Relaxed crystal structures

ZrSn3O8 (Cmmm), relaxed in r2SCAN:
{"group": "Cmmm", "cell": {"a": 6.792, "b": 6.759, "c": 6.435}, "sites": [["Zr", "2a", 0, 0, 0], ["Sn", "2d", 0, 0, 0.5], ["Sn", "4l", 0, 0.5, 0.2516], ["O", "4g", 0.3085, 0, 0], ["O", "4h", 0.3046, 0, 0.5], ["O", "8n", 0, 0.1958, 0.253]]}

ZrTi3O8 (C222), relaxed in r2SCAN:
{"group": "C222", "cell": {"a": 5.415, "b": 9.913, "c": 5.424}, "sites": [["Zr", "2a", 0, 0, 0], ["Ti", "2c", 0.5, 0, 0.5], ["Ti", "4k", 0.25, 0.25, 0.7443], ["O", "4g", 0, 0.2134, 0], ["O", "4h", 0, 0.2914, 0.5], ["O", "8l", 0.2578, 0.05, 0.7394]]}

ZrSb2O7 (C2/c), relaxed in r2SCAN:
{"group": "C2/c", "cell": {"a": 17.821, "b": 4.829, "c": 5.541, "beta": 92.31}, "sites": [["Zr", "4c", 0.25, 0.25, 0], ["Sb", "8f", 0.4044, 0.2572, 0.6942], ["O", "8f", 0.2947, 0.5957, 0.1866], ["O", "8f", 0.3586, 0.0605, -0.0092], ["O", "8f", 0.4277, 0.5742, 0.8939], ["O", "4e", 0.5, 0.0783, 0.75]]}

ZrSn3O8 (P-421m), relaxed in r2SCAN:
{"group": "P-42_1m", "cell": {"a": 4.789, "c": 25.734}, "sites": [["Zr", "2c", 0, 0.5, 0.0322], ["Zr", "2c", 0, 0.5, 0.9044], ["Sn", "2c", 0, 0.5, 0.1594], ["Sn", "2c", 0, 0.5, 0.7787], ["Sn", "2c", 0, 0.5, 0.2832], ["Sn", "2c", 0, 0.5, 0.6548], ["Sn", "2c", 0, 0.5, 0.4071], ["Sn", "2c", 0, 0.5, 0.531], ["O", "4e", 0.3066, 0.8066, 0.0317], ["O", "4e", 0.3073, 0.8073, 0.9033], ["O", "4e", 0.3041, 0.8041, 0.1593], ["O", "4e", 0.3052, 0.8052, 0.7788], ["O", "4e", 0.3058, 0.8058, 0.2833], ["O", "4e", 0.3059, 0.8059, 0.6549], ["O", "4e", 0.3059, 0.8059, 0.4071], ["O", "4e", 0.3059, 0.8059, 0.531]]}

ZrSn3O8 (Pmmm), relaxed in r2SCAN:
{"group": "Pmmm", "cell": {"a": 6.775, "b": 13.557, "c": 3.213}, "sites": [["Zr", "1a", 0, 0, 0], ["Zr", "1d", 0.5, 0, 0.5], ["Sn", "2o", 0.5, 0.2526, 0], ["Sn", "2n", 0, 0.2515, 0.5], ["Sn", "1e", 0, 0.5, 0], ["Sn", "1h", 0.5, 0.5, 0.5], ["O", "2i", 0.3061, 0, 0], ["O", "2p", 0.5, 0.1557, 0.5], ["O", "4y", 0.1942, 0.2516, 0], ["O", "2n", 0, 0.0993, 0.5], ["O", "2n", 0, 0.4036, 0.5], ["O", "2k", 0.3059, 0.5, 0], ["O", "2p", 0.5, 0.3486, 0.5]]}
